Relaxed point defects in Ta2Ge (I4/mcm)

Each is one defect in a periodic cell, named by the atoms that it adds and removes. Nearby atoms may have rearranged, and its site needn't be the most stable one. Unless it was free, the lattice is the bulk crystal's, which may come from another functional.

One Ta vacancy (Ge16Ta31), relaxed in r2SCAN:
47
Lattice="6.1936 -6.1936 5.234 6.1936 6.1936 5.234 -6.1936 6.1936 5.234" pbc="T T T"
Ge 0.01 0.011 1.307
Ta 2.114 -0.983 2.617
Ta 0.975 2.103 2.645
Ge 3.107 -3.086 3.927
Ge 3.116 3.099 3.929
Ta 5.321 -3.969 5.234
Ta 4.017 -0.951 5.234
Ta 2.08 1.003 5.234
Ta 5.251 2.035 5.234
Ta -0.989 2.107 5.234
Ta 1.007 4.104 5.234
Ta -2.094 5.177 5.234
Ta 4.106 5.216 5.234
Ge 3.107 -3.086 6.541
Ge 6.227 -0.136 6.506
Ge 3.116 3.099 6.539
Ge 0.002 6.213 6.539
Ta 8.315 -0.975 7.832
Ta 0.975 2.103 7.823
Ta 7.155 2.098 7.836
Ta -0.994 4.072 7.823
Ta 4.085 7.181 7.788
Ta 5.2 -2.122 7.879
Ta 2.114 -0.983 7.851
Ta 4.123 1.026 7.851
Ta 5.195 4.058 7.867
Ta 2.121 5.218 7.87
Ta -2.071 7.22 7.851
Ta 0.961 8.292 7.867
Ge 0.01 0.011 9.161
Ge 6.196 0.019 9.163
Ge 2.961 3.13 9.196
Ge 0.033 6.058 9.196
Ge 6.176 6.178 9.159
Ge 3.081 9.273 9.159
Ta 2.146 0.92 10.468
Ta 8.313 1.009 10.468
Ta 5.132 2.154 10.468
Ta 7.181 4.054 10.468
Ta 4.074 5.203 10.468
Ta 2.107 7.171 10.468
Ta 0.957 10.277 10.468
Ge 2.961 3.13 11.74
Ge 6.176 6.178 11.777
Ge 3.081 9.273 11.777
Ta 5.195 4.058 13.07
Ta 4.085 7.181 13.148

One Ge vacancy (Ge15Ta32), relaxed in r2SCAN:
47
Lattice="6.1936 -6.1936 5.234 6.1936 6.1936 5.234 -6.1936 6.1936 5.234" pbc="T T T"
Ta 2.031 -0.929 2.542
Ta 0.929 2.031 2.542
Ge 0 0 3.846
Ge 3.119 -3.075 3.926
Ge 3.075 3.119 3.926
Ta 4.08 -0.965 5.24
Ta 2.092 0.999 5.224
Ta -0.999 2.092 5.224
Ta 5.213 2.102 5.228
Ta 0.965 4.08 5.24
Ta -2.102 5.213 5.228
Ta 5.264 -4.163 5.309
Ta 4.163 5.264 5.309
Ge 3.11 -3.11 6.543
Ge 0 0 6.543
Ge 6.194 0 6.543
Ge -3.11 3.11 6.543
Ge 3.11 3.11 6.543
Ge 0 6.194 6.543
Ta 8.307 -0.965 7.845
Ta 4.08 0.965 7.845
Ta -0.965 4.08 7.845
Ta 5.264 4.163 7.776
Ta 4.163 7.123 7.776
Ta 0.965 8.307 7.845
Ta 5.213 -2.102 7.857
Ta 2.092 -0.999 7.861
Ta 0.999 2.092 7.861
Ta 7.175 2.102 7.857
Ta 2.102 5.213 7.857
Ta -2.102 7.175 7.857
Ge 0 0 9.239
Ge 6.194 0 9.16
Ge 3.119 3.075 9.16
Ge 0 6.194 9.16
Ge 3.075 9.268 9.16
Ta 2.031 0.929 10.543
Ta 8.296 0.981 10.462
Ta 5.229 2.113 10.474
Ta 0.981 4.091 10.462
Ta 7.192 4.101 10.458
Ta 4.101 5.195 10.458
Ta 2.113 7.158 10.474
Ta 0.929 10.357 10.543
Ge 3.083 3.083 11.777
Ta 5.195 4.101 13.095
Ta 4.101 7.192 13.095
